Relaxed surfaces of Ba7Ru8O32 (P-4)

Miller indices refer to the conventional cell with roughly a = 7.9 Å, c = 12.8 Å. A slab's termination, or an adsorbate's site, needn't be the most stable one. Unless it was free, the lattice is the bulk crystal's, which may come from another functional.

A (101) slab (14 Ba, 64 O and 16 Ru atoms, net moment 28 μB), relaxed in r2SCAN with the first 41 atoms held:
94
Lattice="7.8917 0 0 0 15.0815 0 0 0 29.3807" pbc="T T F"
O 2.603 6.283 12.143
O 4.45 0.835 12.355
O 4.41 8.417 12.363
Ba 6.014 3.178 12.947
O 5.289 5.786 12.952
Ru 2.039 10.662 12.976
O 5.335 13.273 12.953
Ba 0 14.385 13.045
Ru 3.946 14.363 13.031
Ru 2.056 2.991 13.072
O 0.694 4.071 13.126
Ru 3.946 6.866 13.058
Ba 6.057 10.489 13.079
O 0.635 11.739 13.116
O 1.521 9.142 13.641
O 1.56 1.447 13.776
O 3.461 3.611 13.948
O 3.448 11.21 13.895
O 6.332 0.925 14.625
O 3.442 14.463 14.722
O 3.481 6.948 14.756
O 6.371 8.415 14.824
O 6.488 4.141 15.47
O 6.497 11.694 15.487
O 0.475 6.248 15.733
O 0.456 13.871 15.723
Ru 5.836 0.996 16.321
O 1.404 3.655 16.262
Ba 1.835 8.524 16.28
O 1.395 11.217 16.264
Ru 0 4.714 16.367
Ba 3.946 4.758 16.394
Ru 0 12.298 16.394
Ba 3.946 12.276 16.38
Ba 1.878 0.969 16.544
O 4.431 2.058 16.478
Ru 5.852 8.511 16.481
O 4.444 9.578 16.553
O 5.391 14.499 17
O 5.43 6.934 17.162
O 7.198 1.533 17.259
O 4.434 3.539 7.995
O 6.74 12.131 8.328
O 1.393 10.07 8.585
O 6.533 8.705 8.701
O 6.503 0.816 8.816
O 6.66 5.338 8.893
O 0.738 2.779 9.016
Ru 5.066 4.695 9.143
O 4.381 13.623 9.387
O 1.4 0.107 9.525
O 3.832 5.944 9.453
Ru 0.144 9.121 9.452
Ru 0.061 1.291 9.647
Ba 3.938 1.301 9.642
Ba 3.768 8.708 9.734
Ba 1.526 12.51 9.746
Ru 5.768 12.568 9.695
O 1.169 7.703 9.83
Ba 1.206 5.117 10.213
O 5.113 11.085 10.399
O 5.207 3.583 10.538
O 7.031 13.256 10.753
O 7.733 10.027 10.923
O 2.574 10.571 11.293
O 7.556 1.483 11.373
O 2.47 2.903 11.354
O 2.582 13.789 12.053
O 7.287 9.117 17.358
O 7.395 4.882 18.024
O 2.376 6.429 17.978
O 7.442 12.413 18.104
O 2.498 13.853 18.108
O 2.654 9.653 18.842
O 2.541 2.124 18.96
O 4.375 4.295 19.08
O 4.723 11.699 19.145
Ba 0.109 10.167 19.626
Ba 5.896 14.228 19.562
O 5.186 1.667 19.687
Ru 1.967 6.424 19.701
Ba 5.934 6.41 19.712
O 5.478 9.069 19.707
Ru 4.059 10.171 19.805
Ru 2.026 13.813 19.827
Ru 3.857 2.782 19.855
O 0.559 7.512 19.928
O 0.583 14.775 20.024
O 1.49 4.886 20.271
O 1.621 12.186 20.328
O 3.387 6.966 20.557
O 3.415 14.381 20.704
O 3.638 3.09 21.502
O 3.659 10.341 21.452

A (111) slab (21 Ba, 96 O and 24 Ru atoms, net moment 42 μB), relaxed in r2SCAN with the first 47 atoms held:
141
Lattice="11.1606 0 0 5.5803 14.0111 0 0 0 30.0128" pbc="T T F"
Ba 8.37 2.537 13.019
Ba 2.79 2.585 13.039
Ba 11.161 9.566 13.029
O 12.496 4.909 13.231
O 9.768 11.918 13.279
O 6.899 4.8 13.376
O 10.454 6.941 13.407
O 15.175 11.904 13.407
O 13.2 13.942 13.474
O 7.797 13.975 13.505
O 4.996 6.837 13.551
O 4.955 1.092 13.974
O 10.497 1.063 13.994
O 7.757 8.119 14.041
O 13.286 8.056 13.974
Ru 11.149 5.522 14.199
Ru 8.476 12.546 14.31
Ru 13.845 12.537 14.332
O 9.842 4.343 14.428
Ru 5.592 5.437 14.394
O 7.146 11.439 14.479
O 4.245 4.311 14.608
O 12.553 11.355 14.576
O 1.309 2.621 15.373
O 6.919 2.588 15.401
O 4.076 9.547 15.394
O 9.692 9.645 15.381
Ru 5.58 1.449 15.588
Ru 11.161 1.449 15.588
Ru 13.951 8.408 15.568
Ru 8.37 8.502 15.609
O 11.745 5.862 15.797
O 9.121 12.879 15.923
O 14.524 12.924 15.925
O 6.287 5.828 15.972
O 0.664 0.021 16.395
O 6.206 0.026 16.429
O 3.454 7.003 16.399
O 8.984 7.095 16.399
O 4.242 2.09 16.549
O 12.665 9.058 16.519
O 9.852 2.092 16.591
O 7.049 9.116 16.6
Ba 5.55 11.41 16.692
Ba 2.625 4.442 16.921
Ba 8.535 4.466 16.865
Ba 11.191 11.279 16.994
O 6.554 6.244 7.706
O 5.168 8.765 7.678
Ba 2.505 4.569 8.125
O 12.022 6.692 8.125
O 15.285 13.753 8.163
O 9.587 13.912 8.224
O 2.197 1.984 8.296
O 8.123 2.081 8.341
Ba 8.574 4.634 8.361
O 10.664 9.212 8.437
Ba 5.379 11.311 8.421
Ru 5.531 7.341 8.612
O 7.891 10.31 8.603
O 11.017 3.6 8.842
O 4.885 3.388 8.907
O 13.897 10.234 8.899
Ru 2.722 0.541 9.122
Ru 8.545 0.582 9.141
O 4.017 6.509 9.075
Ru 11.074 7.738 9.165
O 6.875 13.55 9.31
O 12.68 13.685 9.401
O 9.577 6.814 9.458
O 6.269 7.804 10.131
Ru 8.318 10.637 10.254
O 9.346 12.034 10.307
O 6.949 4.752 10.374
Ru 5.553 3.647 10.495
O 12.732 4.766 10.51
O 15.087 12.004 10.522
Ru 11.289 3.721 10.599
Ru 13.88 10.695 10.568
O 3.299 1.017 10.729
O 9.21 1.015 10.721
O 11.893 7.963 10.714
O 6.757 11.142 10.903
O 9.776 4.397 11.224
O 8.998 9.333 11.221
O 6.203 2.198 11.288
O 12.364 11.257 11.283
O 11.741 2.229 11.405
O 14.496 9.386 11.527
O 4.32 4.347 11.554
Ba 11.099 13.618 11.591
Ba 3.021 6.75 11.723
Ba 8.113 6.766 11.807
Ba 5.655 13.458 11.899
Ba 2.863 0.332 18.124
Ba 8.353 0.347 18.121
Ba 5.527 7.279 18.103
O 4.261 9.709 18.38
O 7.049 2.73 18.54
O 13.433 11.751 18.525
O 1.451 2.612 18.642
O 4.746 4.748 18.613
O 7.591 11.74 18.605
O 10.573 4.625 18.688
O 9.7 9.691 18.723
O 10.489 12.919 19.177
O 12.75 9.184 19.314
O 16.076 13.048 19.317
O 4.435 2.195 19.357
Ru 5.71 3.496 19.413
O 13.281 5.837 19.381
Ru 8.166 10.268 19.376
Ru 14.078 10.323 19.357
Ru 11.199 3.243 19.534
O 7.227 5.356 19.463
O 6.866 9.048 19.47
O 9.867 2.06 19.635
O 7.122 0.107 20.558
O 1.542 0.351 20.618
O 9.282 7.053 20.57
O 4.19 7.437 20.558
Ru 11.197 13.177 20.791
Ru 2.799 6.381 20.877
Ru 5.656 13.393 20.877
Ru 7.976 5.979 20.992
O 14.617 10.542 21.002
Ba 10.916 9.019 21.088
O 8.482 10.345 21.122
O 5.88 3.431 21.175
O 11.747 3.501 21.176
Ba 3.1 2.4 21.508
O 11.539 11.616 21.495
Ba 8.29 2.111 21.715
O 6.099 11.913 21.685
O 4.579 0.151 21.807
O 3.341 5.029 21.832
O 12.79 7.297 21.799
Ba 5.729 9.319 21.754
O 10.152 0.256 21.94
O 8.641 4.636 21.905
O 6.826 6.898 21.94

A (111) slab (28 Ba, 128 O and 32 Ru atoms, net moment 56 μB), relaxed in r2SCAN with the first 40 atoms held:
188
Lattice="11.1606 0 0 5.5803 14.0111 0 0 0 35.1314" pbc="T T F"
Ru 5.58 1.449 15.588
Ru 11.161 1.449 15.588
Ru 13.951 8.408 15.568
Ru 8.37 8.502 15.609
O 11.745 5.862 15.797
O 9.121 12.879 15.923
O 14.524 12.924 15.925
O 6.287 5.828 15.972
O 0.664 0.021 16.395
O 6.206 0.026 16.429
O 3.454 7.003 16.399
O 8.984 7.095 16.399
O 4.242 2.09 16.549
O 12.665 9.058 16.519
O 9.852 2.092 16.591
O 7.049 9.116 16.6
Ba 5.55 11.41 16.692
Ba 2.625 4.442 16.921
Ba 8.535 4.466 16.865
Ba 11.191 11.279 16.994
Ba 2.79 0.314 18.137
Ba 5.58 7.344 18.148
Ba 8.37 0.362 18.158
O 6.915 2.687 18.349
O 4.188 9.695 18.398
O 1.319 2.577 18.495
O 4.873 4.719 18.526
O 9.595 9.682 18.526
O 7.62 11.72 18.592
O 13.378 11.752 18.624
O 10.576 4.615 18.67
O 7.706 5.833 19.093
O 10.497 12.852 19.113
O 16.115 12.881 19.093
O 13.337 5.896 19.16
Ru 5.568 3.299 19.318
Ru 14.057 10.324 19.429
O 4.261 2.121 19.547
Ru 11.172 3.215 19.512
Ru 8.265 10.314 19.45
O 5.452 8.665 7.751
O 2.344 1.675 7.869
O 6.629 6.004 8.028
O 11.031 8.955 8.063
O 15.006 13.521 8.051
O 8.43 2.107 8.229
Ba 2.385 4.296 8.263
O 11.448 6.138 8.282
Ba 5.262 11.229 8.461
Ba 9.025 4.656 8.604
Ru 5.481 7.164 8.629
O 3.846 6.461 8.783
O 9.517 13.538 8.837
O 7.928 10.646 8.909
Ru 2.524 0.469 9.113
Ru 8.587 0.606 9.096
O 4.863 3.405 9.104
Ru 10.948 7.636 9.116
O 14.035 9.991 9.086
O 6.601 13.561 9.239
O 11.253 3.428 9.382
O 12.592 13.998 9.435
O 9.262 7.19 9.466
O 5.785 7.474 10.361
O 9.325 1.018 10.632
Ru 5.635 3.677 10.63
O 7.296 4.343 10.584
O 11.816 7.824 10.638
Ru 7.908 10.706 10.641
Ru 13.647 10.798 10.581
O 14.783 12.147 10.591
O 2.829 1.232 10.687
O 1.966 4.678 10.744
O 11.971 11.285 10.877
O 6.162 10.785 10.955
Ru 11.504 3.989 11.094
O 9.96 4.857 11.243
O 8.36 12.299 11.257
Ba 10.781 13.635 11.404
O 8.814 9.447 11.473
O 5.905 2.18 11.568
Ba 3.25 7.004 11.553
O 4.6 4.622 11.71
Ba 7.967 6.814 11.839
O 13.925 9.661 11.89
Ba 5.788 13.438 11.927
O 11.517 2.459 11.957
Ba 8.412 2.552 12.861
Ba 11.229 9.548 12.944
Ba 2.915 2.708 13.035
O 12.18 4.896 13.076
O 9.991 11.954 13.436
O 13.222 13.895 13.372
O 2.382 0.068 13.531
O 6.987 4.805 13.491
O 5.117 6.901 13.547
O 10.299 7.057 13.502
O 15.288 11.947 13.483
O 4.939 1.051 14.008
O 13.29 7.936 14.006
O 10.418 0.96 14.061
O 7.667 8.168 14.073
Ru 11.016 5.621 14.235
O 7.194 11.528 14.323
Ru 8.576 12.59 14.271
Ru 13.899 12.572 14.308
O 9.753 4.383 14.414
Ru 5.61 5.454 14.384
O 12.655 11.341 14.516
O 4.24 4.363 14.653
O 1.299 2.619 15.319
O 6.936 2.548 15.351
O 4.077 9.541 15.364
O 9.68 9.65 15.363
O 12.71 9.226 19.549
O 9.849 2.077 19.745
O 7.006 9.101 19.718
O 4.172 7.464 20.443
O 6.89 0.342 20.554
O 1.301 0.391 20.587
Ru 2.891 6.27 20.697
Ru 11.138 13.202 20.721
Ru 5.543 13.258 20.713
Ru 8.184 6.038 20.774
O 6.157 3.633 20.914
O 9.605 7.057 20.98
O 8.954 10.737 21.033
O 11.906 3.618 21.074
O 14.68 10.654 21.05
O 8.783 4.55 21.531
O 3.487 4.856 21.503
O 6.188 11.84 21.549
Ba 11.076 9.112 21.643
O 11.744 11.791 21.609
O 15.304 13.829 21.601
O 6.869 6.722 21.655
O 9.847 13.921 21.695
O 12.92 7.043 21.875
Ba 3.001 2.308 22.084
Ba 5.668 9.105 22.076
Ba 8.062 2.122 22.223
Ba 10.878 5.11 23.066
Ba 8.377 12.178 23.238
Ba 13.95 12.009 23.299
O 13.052 9.299 23.516
O 5.261 2.351 23.649
O 10.319 2.548 23.648
O 4.219 7.39 23.573
O 7.969 9.562 23.615
O 1.479 0.532 23.677
O 10.165 7.69 23.935
O 7.093 0.285 24.027
Ru 13.704 7.734 24.019
O 4.955 10.744 24.228
O 9.999 0.003 24.391
O 12.62 6.381 24.433
Ru 11.265 1.307 24.483
O 1.591 3.185 24.527
O 7.431 6.981 24.488
O 7.769 3.659 24.578
Ru 8.621 8.258 24.623
Ru 5.612 1.025 24.734
O 10.444 10.885 24.718
O 9.803 13.928 24.79
O 3.837 4.743 25.536
O 9.813 5.219 25.742
O 7.137 11.917 25.662
O 14.016 8.062 25.776
Ru 5.609 11.003 25.866
O 12.71 12.119 25.892
Ru 2.414 3.855 25.991
Ba 5.288 6.882 25.998
Ru 8.384 4.247 26.086
Ru 11.212 11.251 26.248
O 11.362 1.263 26.253
O 8.974 8.526 26.303
O 6.131 1.412 26.356
Ba 8.652 0.272 26.559
Ba 11.446 7.245 26.587
O 5.915 9.435 26.569
O 15.72 12.009 26.844
O 3 2.454 26.878
O 7.166 5.172 26.911
Ba 8.185 13.962 26.861
O 12.538 4.805 27.02
O 8.873 2.91 27.083
O 11.64 9.82 27.138
O 10.167 12.242 27.242

A (001) slab (7 Ba, 32 O and 8 Ru atoms, net moment 14 μB), relaxed in r2SCAN with the first 20 atoms held:
47
Lattice="7.8917 0 0 0 7.8917 0 0 0 27.4041" pbc="T T F"
Ba 0 3.946 12.043
Ru 0 0 12.069
Ba 3.946 0 12.095
Ru 3.946 3.946 12.069
O 5.335 3.442 13.039
O 2.557 4.45 13.039
O 6.497 0.456 13.059
O 1.395 7.436 13.059
O 3.448 1.56 14.304
O 0.635 2.5 14.261
O 7.257 5.391 14.261
O 4.444 6.332 14.304
Ba 6.057 1.878 15.345
Ru 2.039 2.056 15.251
Ru 5.852 5.836 15.251
Ba 1.835 6.014 15.345
O 1.521 0.694 16.2
O 2.461 3.461 16.238
O 5.43 4.431 16.238
O 6.371 7.198 16.2
O 7.281 1.546 7.939
O 4.475 2.294 7.941
O 3.417 5.597 7.941
O 0.611 6.346 7.939
Ba 1.94 1.945 8.899
Ru 5.888 1.962 8.926
Ru 2.004 5.93 8.926
Ba 5.951 5.947 8.899
O 6.348 3.436 9.822
O 1.544 4.455 9.822
O 5.498 0.518 9.904
O 2.393 7.374 9.904
O 0.448 1.409 11.087
O 3.46 2.548 11.08
O 4.431 5.344 11.08
O 7.444 6.483 11.087
O 4.493 1.409 17.547
O 7.562 2.559 17.496
O 0.329 5.333 17.496
O 3.399 6.482 17.547
Ba 3.946 3.946 18.442
Ru 3.946 0 18.477
Ru 0 3.946 18.472
O 2.651 0.577 19.418
O 1.438 3.664 19.396
O 6.454 4.228 19.396
O 5.241 7.315 19.418

A (101) slab (14 Ba, 64 O and 16 Ru atoms, net moment 28 μB), relaxed in r2SCAN with the first 39 atoms held:
94
Lattice="7.8917 0 0 0 15.0815 0 0 0 29.3625" pbc="T T F"
O 0.456 2.919 12.36
O 0.475 10.378 12.37
O 1.395 0.265 12.902
O 1.404 7.784 12.899
Ba 1.835 12.654 12.917
Ru 0 1.346 13.031
Ba 3.946 1.324 13.017
Ru 5.836 5.125 12.958
Ru 0 8.843 13.004
Ba 3.946 8.887 13.031
O 4.431 6.187 13.115
Ru 5.852 12.64 13.118
Ba 1.878 5.098 13.182
O 4.444 13.707 13.191
O 5.391 3.547 13.637
O 5.43 11.064 13.799
O 7.198 5.662 13.897
O 7.257 13.251 14.015
O 2.461 10.557 14.625
O 7.436 1.46 14.737
O 2.5 2.882 14.719
O 7.417 8.972 14.659
O 2.603 6.283 15.505
O 2.557 13.8 15.457
O 4.45 0.835 15.718
O 4.41 8.417 15.725
Ba 6.014 3.178 16.309
O 5.289 5.786 16.315
Ru 2.039 10.662 16.339
O 5.335 13.273 16.315
Ru 2.056 2.991 16.434
Ru 3.946 6.866 16.421
Ba 6.057 10.489 16.442
Ba 0 14.385 16.407
Ru 3.946 14.363 16.394
O 0.694 4.071 16.488
O 0.635 11.739 16.478
O 1.521 9.142 17.003
O 1.56 1.447 17.138
O 2.439 14.633 7.926
O 2.776 6.757 8.139
O 2.732 2.905 8.74
O 2.425 10.43 8.842
O 4.947 4.785 8.956
O 4.402 12.537 9.123
O 5.067 9.82 9.419
O 5.506 2.163 9.52
O 0.448 7.804 9.463
Ru 4.163 3.353 9.619
Ru 1.993 7.018 9.644
Ru 3.803 10.998 9.642
Ru 2.016 14.823 9.561
O 0.567 0.809 9.665
Ba 0.096 3.368 9.729
Ba 5.73 7.255 9.679
Ba 6.024 14.588 9.799
O 1.384 13.35 10.277
O 1.606 5.45 10.409
O 3.415 0.234 10.543
O 3.25 7.745 10.671
O 3.716 3.517 11.324
O 6.427 5.075 11.286
O 3.468 11.067 11.375
O 6.386 12.561 11.458
O 6.499 0.731 12.125
O 6.492 8.266 12.079
O 3.473 3.613 17.314
O 3.456 11.215 17.259
O 6.231 0.898 18.056
O 3.435 6.982 18.109
O 3.402 14.422 18.077
O 6.33 8.474 18.339
O 6.528 11.711 18.858
O 6.685 4.276 18.961
O 0.62 13.794 19.097
Ba 1.475 8.534 19.497
Ba 3.882 4.772 19.648
Ba 4.01 12.227 19.617
Ba 1.951 0.922 19.75
Ru 5.789 0.965 19.775
O 1.454 11.209 19.803
O 4.457 2.15 19.949
O 1.505 3.426 19.861
O 1.046 6.023 19.892
Ru 0.012 12.28 19.855
Ru 5.646 8.494 19.96
O 4.214 9.552 20.011
Ru 0.098 4.526 20.116
O 5.028 14.569 20.368
O 5.182 6.91 20.529
O 7.224 1.369 20.668
O 6.991 9.073 20.909
O 7.405 12.595 21.455
O 7.442 4.449 21.722

A (111) slab (21 Ba, 96 O and 24 Ru atoms, net moment 42 μB), relaxed in r2SCAN with the first 88 atoms held:
141
Lattice="11.1606 0 0 5.5803 14.0111 0 0 0 33.153" pbc="T T F"
O 12.496 4.909 12.275
O 9.768 11.918 12.323
O 6.899 4.8 12.421
O 10.454 6.941 12.452
O 15.175 11.904 12.451
O 13.2 13.942 12.518
O 7.797 13.975 12.549
O 4.996 6.837 12.595
O 4.955 1.092 13.019
O 10.497 1.063 13.038
O 13.286 8.056 13.019
O 7.757 8.119 13.085
Ru 11.149 5.522 13.244
Ru 5.592 5.437 13.438
Ru 8.476 12.546 13.354
Ru 13.845 12.537 13.376
O 9.842 4.343 13.472
O 7.146 11.439 13.523
O 12.553 11.355 13.621
O 4.245 4.311 13.652
O 1.309 2.621 14.418
O 6.919 2.588 14.445
O 4.076 9.547 14.438
O 9.692 9.645 14.425
Ru 5.58 1.449 14.633
Ru 11.161 1.449 14.633
Ru 13.951 8.408 14.612
Ru 8.37 8.502 14.653
O 11.745 5.862 14.841
O 6.287 5.828 15.016
O 9.121 12.879 14.967
O 14.524 12.924 14.969
O 0.664 0.021 15.439
O 3.454 7.003 15.443
O 8.984 7.095 15.444
O 6.206 0.026 15.474
O 4.242 2.09 15.593
O 9.852 2.092 15.636
O 7.049 9.116 15.644
O 12.665 9.058 15.564
Ba 5.55 11.41 15.736
Ba 8.535 4.466 15.91
Ba 2.625 4.442 15.965
Ba 11.191 11.279 16.038
Ba 2.79 0.314 17.181
Ba 8.37 0.362 17.202
Ba 5.58 7.344 17.192
O 6.915 2.687 17.393
O 4.188 9.695 17.442
O 1.319 2.577 17.539
O 4.873 4.719 17.57
O 9.595 9.682 17.57
O 7.62 11.72 17.637
O 10.576 4.615 17.714
O 13.378 11.752 17.668
O 7.706 5.833 18.137
O 16.115 12.881 18.137
O 13.337 5.896 18.204
O 10.497 12.852 18.157
Ru 5.568 3.299 18.362
Ru 8.265 10.314 18.495
Ru 14.057 10.324 18.473
O 4.261 2.121 18.591
Ru 11.172 3.215 18.556
O 12.727 9.216 18.642
O 6.973 9.132 18.739
O 9.826 2.089 18.77
O 6.889 0.399 19.536
O 4.112 7.422 19.544
O 1.338 0.366 19.564
O 9.656 7.325 19.556
Ru 8.37 6.185 19.731
Ru 2.79 6.28 19.772
Ru 5.58 13.238 19.751
Ru 11.161 13.238 19.751
O 6.165 3.639 19.96
O 11.868 3.606 20.134
O 8.944 10.702 20.088
O 14.701 10.656 20.086
O 9.035 4.781 20.561
O 3.404 4.872 20.562
O 6.206 11.815 20.592
O 11.825 11.809 20.557
O 7.085 6.836 20.682
O 15.403 13.879 20.712
O 12.629 6.893 20.762
O 9.852 13.881 20.754
Ba 11.13 9.188 20.855
O 8.19 10.043 7.869
O 4.976 3.149 8.025
O 13.074 10.818 7.957
O 10.528 3.079 8.083
O 12.405 4.802 9.441
O 6.682 5.012 9.45
Ru 8.687 10.592 9.395
O 10.115 11.598 9.365
Ru 5.569 3.659 9.534
Ru 13.734 10.674 9.51
Ru 11.133 3.621 9.575
O 15.343 11.309 9.645
O 13.469 9.02 10.143
O 7.443 11.563 10.16
O 6.265 2.236 10.402
O 9.098 9.154 10.377
O 11.698 2.195 10.504
O 4.18 4.192 10.549
O 9.763 4.315 10.495
O 12.708 11.575 10.669
Ba 11.152 13.623 10.811
Ba 2.909 6.544 10.874
Ba 8.238 6.605 10.92
Ba 5.684 13.192 11.036
Ba 8.346 2.57 12.149
Ba 11.236 9.61 12.055
Ba 2.744 2.6 12.177
Ba 2.984 2.258 20.923
Ba 8.297 2.205 21.01
Ba 5.686 9.015 21.19
Ba 11.15 5.264 22.213
Ba 8.319 12.337 22.241
Ba 14.025 12.113 22.277
O 7.065 0.388 22.643
O 1.478 0.702 22.607
O 8.203 9.774 22.628
O 10.466 2.597 22.67
O 9.686 7.383 22.657
O 4.783 2.036 22.902
O 14.915 9.463 23.001
O 12.333 10.093 23.068
O 6.852 7.532 23.393
O 12.883 7.34 23.483
Ru 11.195 1.206 23.552
Ru 8.411 8.257 23.565
O 15.689 13.852 23.618
Ru 5.666 0.757 23.695
O 10.25 13.336 23.752
Ru 13.441 8.933 23.876
O 11.717 1.752 25.073
O 6.285 1.203 25.204
O 8.881 8.602 25.153
O 13.579 9.304 25.519

A (102) slab (21 Ba, 96 O and 24 Ru atoms, net moment 42 μB), relaxed in r2SCAN with the first 90 atoms held:
141
Lattice="7.8917 0 0 0 20.3541 0 0 0 33.473" pbc="T T F"
Ba 1.835 8.648 12.583
Ru 2.056 18.72 12.71
Ba 6.014 18.937 12.654
Ru 5.852 8.569 12.769
O 2.603 1.78 12.921
O 5.43 6.856 12.891
O 6.497 11.901 12.883
O 1.56 17.03 12.865
O 7.417 4.597 13.011
O 3.442 14.768 13.076
O 0.694 19.721 13.118
O 4.444 9.552 13.19
O 5.289 1.043 13.521
O 2.461 6.104 13.503
O 1.395 11.194 13.459
O 6.332 16.257 13.494
O 3.461 19.016 13.742
O 4.41 3.721 13.834
O 7.257 8.849 13.817
O 0.456 13.879 13.825
Ru 0 12.172 13.938
Ba 3.946 12.156 13.918
Ru 3.946 2.028 13.978
Ru 5.836 15.763 15.118
Ba 6.057 5.44 15.195
Ru 2.039 5.638 15.155
O 5.391 14.049 15.237
O 1.521 3.983 15.28
Ba 1.878 15.664 15.32
O 2.557 8.891 15.359
O 6.488 19.013 15.354
O 3.481 1.544 15.607
O 0.635 6.607 15.642
O 7.436 11.716 15.586
O 4.431 16.713 15.617
O 1.404 18.292 15.94
O 5.335 8.109 15.995
O 2.5 13.064 16.039
O 6.371 2.906 16.156
O 3.448 5.851 16.203
O 7.198 15.96 16.181
O 0.475 0.561 16.298
O 4.45 10.802 16.305
Ba 0 9.129 16.45
Ru 3.946 9.113 16.43
Ru 0 19.257 16.39
Ba 3.946 19.29 16.43
Ba 1.835 2.528 17.566
Ba 6.014 12.818 17.637
Ru 2.056 12.6 17.693
Ru 5.852 2.449 17.752
O 1.56 10.91 17.848
O 5.43 0.736 17.874
O 6.497 5.782 17.866
O 2.603 16.015 17.904
O 7.417 18.832 17.994
O 3.442 8.648 18.059
O 0.694 13.602 18.101
O 4.444 3.432 18.173
O 1.395 5.075 18.442
O 6.332 10.137 18.477
O 5.289 15.278 18.504
O 2.461 20.339 18.486
O 3.461 12.896 18.725
O 7.257 2.73 18.8
O 0.456 7.759 18.808
O 4.41 17.956 18.817
Ba 3.946 6.036 18.901
Ru 0 6.053 18.921
Ru 3.946 16.262 18.961
Ru 5.836 9.644 20.101
Ru 2.039 19.872 20.138
O 5.391 7.929 20.22
Ba 6.057 19.675 20.178
O 2.557 2.771 20.342
Ba 1.878 9.544 20.303
O 6.488 12.893 20.337
O 1.521 18.217 20.263
O 0.635 0.488 20.625
O 7.436 5.596 20.569
O 4.431 10.594 20.6
O 3.481 15.778 20.59
O 1.404 12.173 20.923
O 5.335 1.99 20.978
O 2.5 6.945 21.022
O 6.371 17.141 21.139
O 7.198 9.84 21.164
O 3.448 20.086 21.186
O 4.45 4.682 21.288
O 0.475 14.795 21.281
O 5.794 2.053 8.162
O 6.026 17.964 8.338
O 0.771 19.41 8.737
O 3.429 11.861 8.771
O 0.776 16.618 8.778
O 3.798 0.128 8.962
Ba 3.35 17.798 9.039
Ru 7.613 18.029 9.064
Ru 5.065 1.265 9.48
Ru 2.291 11.678 10.092
O 0.805 12.666 10.165
O 1.905 9.983 10.321
Ba 5.874 11.705 10.297
O 2.983 15.202 10.305
O 4.01 2.39 10.404
O 6.392 4.878 10.432
O 6.247 0.474 10.526
Ba 1.471 1.158 10.464
O 7.491 17.798 10.832
O 1.235 3.871 10.859
O 5.633 14.335 11.036
O 6.276 9.109 11.147
O 2.57 19.198 11.077
O 0.701 6.59 11.236
Ba 0.394 15.226 11.289
Ru 7.851 5.007 11.381
O 3.496 12.039 11.392
O 4.526 17.037 11.373
Ba 3.865 4.774 11.504
Ru 4.23 15.298 11.575
Ba 0.052 3.007 21.281
Ba 3.996 13.118 21.337
Ru 3.931 2.98 21.444
Ru 7.874 13.119 21.406
Ba 1.726 16.803 22.332
O 1.608 4.659 22.56
Ru 2.03 6.358 22.635
Ba 5.879 6.866 22.554
O 5.534 14.806 22.667
Ru 5.844 16.517 22.689
O 2.43 9.439 22.924
O 7.525 12.693 23.01
O 3.536 2.58 23.051
O 0.567 7.152 23.155
O 4.363 17.315 23.161
O 5.149 9.183 23.588
O 3.887 11.699 23.634
O 3.411 6.553 23.67
O 7.23 16.847 23.705
Ru 3.677 10.02 23.98
O 3.228 9.664 25.567

A (100) slab (14 Ba, 64 O and 16 Ru atoms, net moment 28 μB), relaxed in r2SCAN with the first 59 atoms held:
94
Lattice="7.8917 0 0 0 12.8519 0 0 0 34.3371" pbc="T T F"
O 7.417 0.924 12.495
O 3.442 7.396 12.541
O 0.635 4.234 12.597
O 4.431 10.595 12.636
Ru 2.039 3.244 13.042
Ru 5.836 9.608 13.058
Ba 6.057 3.15 13.22
Ba 1.878 9.702 13.263
O 3.448 4.191 13.538
O 7.198 10.557 13.577
O 4.41 1.009 13.694
O 0.456 7.415 13.703
O 1.521 2.295 14.404
O 5.391 8.618 14.463
O 6.497 5.437 14.642
O 2.603 11.928 14.623
Ru 3.946 0.052 15.098
Ru 0 6.426 15.098
Ba 3.946 6.4 15.098
O 1.395 5.437 15.554
O 5.289 11.928 15.573
O 2.5 8.618 15.733
O 6.371 2.295 15.792
O 3.481 1.009 16.502
O 7.436 7.415 16.492
O 0.694 10.557 16.618
O 4.444 4.191 16.657
Ba 6.014 9.702 16.933
Ba 1.835 3.15 16.975
Ru 2.056 9.608 17.137
Ru 5.852 3.244 17.154
O 7.257 4.234 17.598
O 3.461 10.595 17.559
O 0.475 0.924 17.701
O 4.45 7.396 17.655
O 2.557 5.456 18.54
O 1.56 8.661 18.545
O 5.43 2.257 18.559
O 6.488 11.843 18.579
Ba 3.946 0 19.044
Ru 3.946 6.426 19.044
Ba 0 6.452 19.044
Ru 0 12.8 19.044
O 2.461 2.257 19.528
O 5.335 5.456 19.547
O 6.332 8.661 19.542
O 1.404 11.843 19.508
O 7.417 0.924 20.386
O 3.442 7.396 20.432
O 0.635 4.234 20.489
O 4.431 10.595 20.528
Ru 2.039 3.244 20.933
Ru 5.836 9.608 20.95
Ba 6.057 3.15 21.112
Ba 1.878 9.702 21.154
O 3.448 4.191 21.43
O 7.198 10.557 21.469
O 4.41 1.009 21.585
O 0.456 7.415 21.595
O 6.499 2.212 7.932
O 4.303 3.874 8.725
Ru 5.85 3.182 9.192
Ba 1.758 3.331 9.344
O 7.188 4.321 9.623
O 0.726 0.966 9.838
O 4.405 7.413 9.832
O 5.517 2.173 10.63
O 2.319 5.603 10.607
O 6.618 11.917 10.575
Ru 3.85 6.413 11.105
Ru 0.094 12.83 11.15
Ba 7.627 6.373 11.256
Ba 4.096 12.847 11.302
O 2.538 2.282 11.623
O 5.197 5.357 11.617
O 1.503 11.819 11.584
O 6.409 8.617 11.732
O 1.521 2.246 22.223
O 5.454 8.647 22.395
O 6.419 5.414 22.544
O 2.613 11.943 22.707
Ba 3.864 6.398 22.977
Ru 7.844 6.408 22.981
Ru 3.928 0.151 23.061
O 1.338 5.462 23.426
O 2.662 8.769 23.396
O 5.297 12.027 23.523
O 3.689 1.315 24.267
O 7.345 7.456 24.296
Ba 6.707 9.983 24.415
Ru 2.794 8.986 25.166
O 4.256 9.889 25.474
O 3.095 7.321 25.577
O 1.283 9.685 25.674
